Relaxed structures: P21/m MoTe2(001) on I41/a HfGeO4(112)

2 cells of MoTe2(001) on 1 of HfGeO4(112), with [100] along [11-1]; the film is strained by −1.3% and −2.0% in the plane and +2.7% along its normal. The learned potential PET-MAD placed the film on the substrate, for up to three pairs of terminations. DFT then relaxed up to 6 Å on each side of the interface, with the rest of the substrate held and the rest of the film rigid, and the same atoms of each slab alone.

The interface (14 Ge, 14 Hf, 8 Mo, 56 O and 16 Te atoms), relaxed in r2SCAN+rVV10:
108
Lattice="6.2493 0 0 0 6.8527 0 0 0 46.08" pbc="T T F"
O 2.695 5.784 6.7
O 4.712 3.279 6.969
O 2.474 1.771 7.142
O 5.192 0.227 7.324
Ge 4.273 1.759 7.691
O 0.428 4.764 7.679
Hf 4.267 5.142 7.745
Hf 1.325 6.735 7.811
Ge 1.375 3.243 7.891
O 0.533 1.866 8.552
O 2.748 3.931 8.716
O 3.033 6.616 8.971
O 4.401 2.028 9.488
O 4.696 4.81 9.848
O 0.507 6.568 9.834
O 0.866 3.599 10.466
Hf 6.183 1.688 10.627
Ge 3.097 0.02 10.7
Hf 3.118 3.423 10.689
Ge 6.217 5.102 10.675
O 2.163 1.508 10.871
O 2.57 5.347 11.421
O 4.657 0.341 11.461
O 4.883 3.101 11.795
O 0.089 5.466 12.405
O 0.308 1.386 12.74
O 2.402 3.226 12.785
O 2.761 0.2 13.332
Hf 4.984 0 13.532
Ge 1.86 1.713 13.532
Ge 4.984 3.426 13.532
Hf 1.86 5.139 13.532
O 4.083 4.939 13.732
O 4.442 1.913 14.279
O 0.287 3.753 14.324
O 0.506 6.526 14.659
O 1.967 2.04 15.271
O 2.187 4.813 15.606
O 4.281 6.652 15.651
O 4.639 3.627 16.198
Ge 0.614 0 16.398
Hf 3.738 1.713 16.398
Hf 0.614 3.426 16.398
Ge 3.738 5.139 16.398
O 5.962 1.513 16.598
O 0.071 5.34 17.144
O 2.165 0.327 17.189
O 2.385 3.099 17.524
O 3.846 5.466 18.136
O 4.065 1.386 18.471
O 6.16 3.226 18.516
O 0.269 0.2 19.063
Hf 2.492 0 19.263
Ge 5.617 1.713 19.263
Ge 2.492 3.426 19.263
Hf 5.617 5.139 19.263
O 1.591 4.939 19.463
O 1.949 1.913 20.01
O 4.044 3.753 20.055
O 4.263 6.526 20.39
O 5.72 2.041 21
O 5.936 4.804 21.332
O 1.785 6.646 21.378
O 2.18 3.635 21.93
Ge 4.377 0.035 22.119
Hf 1.24 1.72 22.115
Ge 1.244 5.123 22.095
Hf 4.401 3.438 22.166
O 3.481 1.539 22.315
O 5.906 0.33 22.936
O 3.844 5.413 22.954
O 6.178 3.118 23.292
O 1.311 5.399 23.822
O 1.61 1.251 24.102
O 3.793 3.249 24.285
Hf 0.054 0.021 25.028
Ge 2.973 1.873 25.011
Hf 3.03 5.243 24.968
O 3.949 0.336 25.069
Ge 0.049 3.405 25.075
O 5.398 4.938 25.431
O 1.806 3.436 25.644
O 5.852 1.886 25.815
O 1.656 6.296 26.07
Te 3.083 1.646 28.155
Te 3.117 5.043 28.198
Te 6.149 3.373 28.741
Te 6.137 6.775 28.736
Mo 3.727 3.342 30.148
Mo 3.72 6.78 30.121
Mo 1.441 1.647 30.299
Mo 1.447 5.07 30.316
Te 5.269 1.634 31.71
Te 5.265 5.072 31.723
Te 2.073 3.35 32.288
Te 2.085 6.789 32.278
Te 4.863 3.364 35.367
Te 4.863 6.79 35.367
Te 1.749 1.655 35.956
Te 1.749 5.082 35.956
Mo 4.196 1.653 37.341
Mo 4.196 5.079 37.341
Mo 0.204 3.368 37.548
Mo 0.204 6.794 37.548
Te 2.646 3.368 38.954
Te 2.646 6.794 38.954
Te 5.785 1.653 39.519
Te 5.785 5.079 39.519

The strained slab of P21/m MoTe2(001) alone (8 Mo and 16 Te atoms), relaxed in r2SCAN+rVV10:
24
Lattice="6.2493 0 0 0 6.8527 0 0 0 25.6" pbc="T T F"
Te 3.15 1.644 7.149
Te 3.15 5.07 7.149
Te 6.209 3.357 7.708
Te 6.209 6.783 7.708
Mo 3.775 3.357 9.116
Mo 3.776 6.784 9.116
Mo 1.51 1.64 9.298
Mo 1.511 5.068 9.298
Te 5.323 1.641 10.691
Te 5.323 5.068 10.691
Te 2.128 3.353 11.266
Te 2.128 6.78 11.267
Te 4.765 3.356 14.277
Te 4.765 6.783 14.277
Te 1.651 1.648 14.867
Te 1.651 5.075 14.867
Mo 4.098 1.646 16.251
Mo 4.098 5.072 16.251
Mo 0.106 3.36 16.458
Mo 0.106 6.787 16.458
Te 2.548 3.361 17.864
Te 2.548 6.787 17.864
Te 5.687 1.646 18.428
Te 5.687 5.072 18.428

The interface (14 Ge, 14 Hf, 8 Mo, 56 O and 16 Te atoms), relaxed in r2SCAN+rVV10:
108
Lattice="6.2493 0 0 0 6.8527 0 0 0 46.08" pbc="T T F"
O 2.695 5.784 6.701
O 4.712 3.279 6.97
O 2.474 1.771 7.143
O 5.192 0.227 7.325
Ge 4.273 1.759 7.692
O 0.428 4.764 7.68
Hf 4.267 5.142 7.746
Hf 1.325 6.735 7.812
Ge 1.375 3.243 7.892
O 0.533 1.866 8.553
O 2.748 3.931 8.717
O 3.033 6.616 8.972
O 4.401 2.028 9.489
O 4.696 4.81 9.849
O 0.507 6.568 9.835
O 0.866 3.599 10.467
Hf 6.183 1.688 10.628
Ge 3.097 0.02 10.701
Hf 3.118 3.423 10.69
Ge 6.217 5.102 10.675
O 2.163 1.508 10.872
O 2.57 5.347 11.422
O 4.657 0.341 11.462
O 4.883 3.101 11.796
O 0.089 5.466 12.406
O 0.308 1.386 12.741
O 2.402 3.226 12.786
O 2.761 0.2 13.333
Hf 4.984 0 13.533
Ge 1.86 1.713 13.533
Ge 4.984 3.426 13.533
Hf 1.86 5.139 13.533
O 4.083 4.939 13.733
O 4.442 1.913 14.28
O 0.287 3.753 14.325
O 0.506 6.526 14.66
O 1.967 2.04 15.272
O 2.187 4.813 15.607
O 4.281 6.652 15.652
O 4.639 3.627 16.199
Ge 0.614 0 16.398
Hf 3.738 1.713 16.398
Hf 0.614 3.426 16.398
Ge 3.738 5.139 16.398
O 5.962 1.513 16.598
O 0.071 5.34 17.145
O 2.165 0.327 17.19
O 2.385 3.099 17.525
O 3.846 5.466 18.137
O 4.065 1.386 18.472
O 6.16 3.226 18.517
O 0.269 0.2 19.064
Hf 2.492 0 19.264
Ge 5.617 1.713 19.264
Ge 2.492 3.426 19.264
Hf 5.617 5.139 19.264
O 1.591 4.939 19.464
O 1.949 1.913 20.011
O 4.044 3.753 20.056
O 4.263 6.526 20.391
O 5.721 2.038 21.001
O 5.938 4.803 21.332
O 1.787 6.646 21.379
O 2.182 3.636 21.931
Ge 4.379 0.033 22.121
Hf 1.242 1.72 22.116
Ge 1.244 5.123 22.098
Hf 4.403 3.438 22.167
O 3.484 1.538 22.314
O 5.907 0.333 22.937
O 3.843 5.411 22.954
O 6.179 3.116 23.295
O 1.313 5.395 23.825
O 1.611 1.25 24.102
O 3.8 3.248 24.285
Hf 0.056 0.019 25.029
Ge 2.973 1.875 25.012
Hf 3.032 5.241 24.969
O 3.947 0.336 25.07
Ge 0.051 3.404 25.078
O 5.4 4.937 25.434
O 1.807 3.431 25.651
O 5.855 1.884 25.816
O 1.659 6.294 26.069
Te 3.104 1.66 28.161
Te 3.142 5.056 28.204
Te 6.18 3.388 28.748
Te 6.167 6.786 28.748
Mo 3.747 6.795 30.125
Mo 3.756 3.355 30.151
Mo 1.469 1.661 30.311
Mo 1.478 5.082 30.327
Te 5.295 1.646 31.717
Te 5.29 5.086 31.724
Te 2.115 3.364 32.295
Te 2.125 6.801 32.285
Te 5.679 3.363 35.409
Te 5.679 6.789 35.409
Te 2.576 1.649 35.99
Te 2.576 5.076 35.99
Mo 5.014 1.651 37.384
Mo 5.014 5.078 37.384
Mo 1.024 3.368 37.583
Mo 1.024 6.795 37.583
Te 3.467 3.37 38.996
Te 3.467 6.796 38.996
Te 0.36 1.655 39.554
Te 0.36 5.081 39.554

The strained slab of P21/m MoTe2(001) alone (8 Mo and 16 Te atoms), relaxed in r2SCAN+rVV10:
24
Lattice="6.2493 0 0 0 6.8527 0 0 0 25.6" pbc="T T F"
Te 3.232 1.645 7.149
Te 3.23 5.072 7.145
Te 0.054 3.358 7.71
Te 0.054 6.784 7.711
Mo 3.866 3.362 9.11
Mo 3.866 6.782 9.11
Mo 1.603 1.644 9.306
Mo 1.602 5.067 9.306
Te 5.41 1.644 10.687
Te 5.411 5.07 10.69
Te 2.25 3.355 11.269
Te 2.248 6.782 11.268
Te 5.966 3.366 14.286
Te 5.966 6.792 14.286
Te 2.863 1.653 14.867
Te 2.863 5.079 14.867
Mo 5.301 1.655 16.261
Mo 5.301 5.081 16.261
Mo 1.311 3.372 16.46
Mo 1.311 6.798 16.46
Te 3.754 3.373 17.873
Te 3.754 6.8 17.873
Te 0.647 1.658 18.431
Te 0.647 5.085 18.431
